Relaxed crystal structures

Pt3S2 (R-3m), relaxed in r2SCAN+rVV10:
{"group": "R-3m", "cell": {"a": 5.355, "c": 12.922}, "sites": [["Pt", "9e", 0.5, 0, 0], ["S", "6c", 0, 0, 0.2033]]}

Pt3S (I4/mmm), relaxed in r2SCAN+rVV10:
{"group": "I4/mmm", "cell": {"a": 3.861, "c": 18.158}, "sites": [["Pt", "2a", 0, 0, 0], ["Pt", "2b", 0, 0, 0.5], ["Pt", "8g", 0, 0.5, 0.1151], ["S", "4e", 0, 0, 0.1905]]}

Pt3S4 (Fmmm), relaxed in r2SCAN+rVV10:
{"group": "Fmmm", "cell": {"a": 5.381, "b": 11.763, "c": 10.454}, "sites": [["Pt", "4b", 0, 0, 0.5], ["Pt", "8e", 0.25, 0.25, 0], ["S", "16m", 0, 0.3509, 0.1443]]}

PtAu2S4 (Fmmm), relaxed in r2SCAN+rVV10:
{"group": "Fmmm", "cell": {"a": 6.065, "b": 11.543, "c": 10.698}, "sites": [["Pt", "4b", 0, 0, 0.5], ["Au", "8e", 0.25, 0.25, 0], ["S", "16m", 0, 0.3453, 0.1385]]}

Pt3S2 (Immm), relaxed in r2SCAN+rVV10:
{"group": "Immm", "cell": {"a": 3.397, "b": 3.484, "c": 14.752}, "sites": [["Pt", "2a", 0, 0, 0], ["Pt", "4i", 0, 0, 0.2944], ["S", "4j", 0.5, 0, 0.1064]]}

Pt3S2 (Cmmm), relaxed in r2SCAN+rVV10:
{"group": "Cmmm", "cell": {"a": 3.606, "b": 16.869, "c": 2.886}, "sites": [["Pt", "2a", 0, 0, 0], ["Pt", "4j", 0, 0.3061, 0.5], ["S", "4j", 0, 0.1087, 0.5]]}

Pt7S8 (Pmmm), relaxed in r2SCAN+rVV10:
{"group": "Pmmm", "cell": {"a": 3.475, "b": 12.931, "c": 6.269}, "sites": [["Pt", "1e", 0, 0.5, 0], ["Pt", "2m", 0, 0.2325, 0], ["Pt", "2p", 0.5, 0.1245, 0.5], ["Pt", "2p", 0.5, 0.368, 0.5], ["S", "4u", 0, 0.1127, 0.2615], ["S", "4u", 0, 0.3683, 0.2509]]}

Pt3S4 (Cmmm), relaxed in r2SCAN+rVV10:
{"group": "Cmmm", "cell": {"a": 5.935, "b": 12.932, "c": 3.477}, "sites": [["Pt", "2a", 0, 0, 0], ["Pt", "4f", 0.25, 0.25, 0.5], ["S", "8p", 0.2642, 0.1306, 0]]}

PtS2 (Cmmm), relaxed in r2SCAN+rVV10:
{"group": "Cmmm", "cell": {"a": 3.481, "b": 9.882, "c": 3.538}, "sites": [["Pt", "2a", 0, 0, 0], ["S", "4j", 0, 0.1475, 0.5]]}

PtS2 (P2/m), relaxed in vdW-DF-cx:
{"group": "P2/m", "cell": {"a": 4.302, "b": 3.476, "c": 4.137, "beta": 101.74}, "sites": [["Pt", "1a", 0, 0, 0], ["S", "2n", 0.281, 0.5, 0.8201]]}

Pt2S5 (Pmmm), relaxed in r2SCAN+rVV10:
{"group": "Pmmm", "cell": {"a": 6.343, "b": 6.173, "c": 3.479}, "sites": [["Pt", "2l", 0.2377, 0.5, 0.5], ["S", "1a", 0, 0, 0], ["S", "4y", 0.2689, 0.2545, 0]]}

Pt3S2 (R-3m), relaxed in vdW-DF-cx:
{"group": "R-3m", "cell": {"a": 5.378, "c": 12.198}, "sites": [["Pt", "9e", 0.5, 0, 0], ["S", "6c", 0, 0, 0.195]]}
